Relaxed crystal structures

HfVCl6 (P-31c), relaxed in r2SCAN+U+rVV10:
{"group": "P-31c", "cell": {"a": 6.216, "c": 11.705}, "sites": [["Hf", "2c", "1/3", "2/3", 0.25], ["V", "2a", 0, 0, 0.25], ["Cl", "12i", 0.0165, 0.3373, 0.1293]]}

ZrVCl6 (P-31c), relaxed in r2SCAN+U+rVV10:
{"group": "P-31c", "cell": {"a": 6.227, "c": 11.737}, "sites": [["Zr", "2c", "1/3", "2/3", 0.25], ["V", "2a", 0, 0, 0.25], ["Cl", "12i", 0.0141, 0.3343, 0.1289]]}

ScCrBr6 (P-31c), relaxed in r2SCAN+U+rVV10:
{"group": "P-31c", "cell": {"a": 6.495, "c": 12.47}, "sites": [["Sc", "2c", "1/3", "2/3", 0.25], ["Cr", "2a", 0, 0, 0.25], ["Br", "12i", 0.0096, 0.3195, 0.1314]]}

ScCrCl6 (P-31c), relaxed in r2SCAN+U+rVV10:
{"group": "P-31c", "cell": {"a": 6.153, "c": 11.705}, "sites": [["Sc", "2c", "1/3", "2/3", 0.25], ["Cr", "2a", 0, 0, 0.25], ["Cl", "12i", 0.012, 0.318, 0.1327]]}

MnHfCl6 (P-31c), relaxed in r2SCAN+U+rVV10:
{"group": "P-31c", "cell": {"a": 6.342, "c": 11.677}, "sites": [["Hf", "2c", "1/3", "2/3", 0.25], ["Mn", "2a", 0, 0, 0.25], ["Cl", "12i", 0.0244, 0.3431, 0.1288]]}
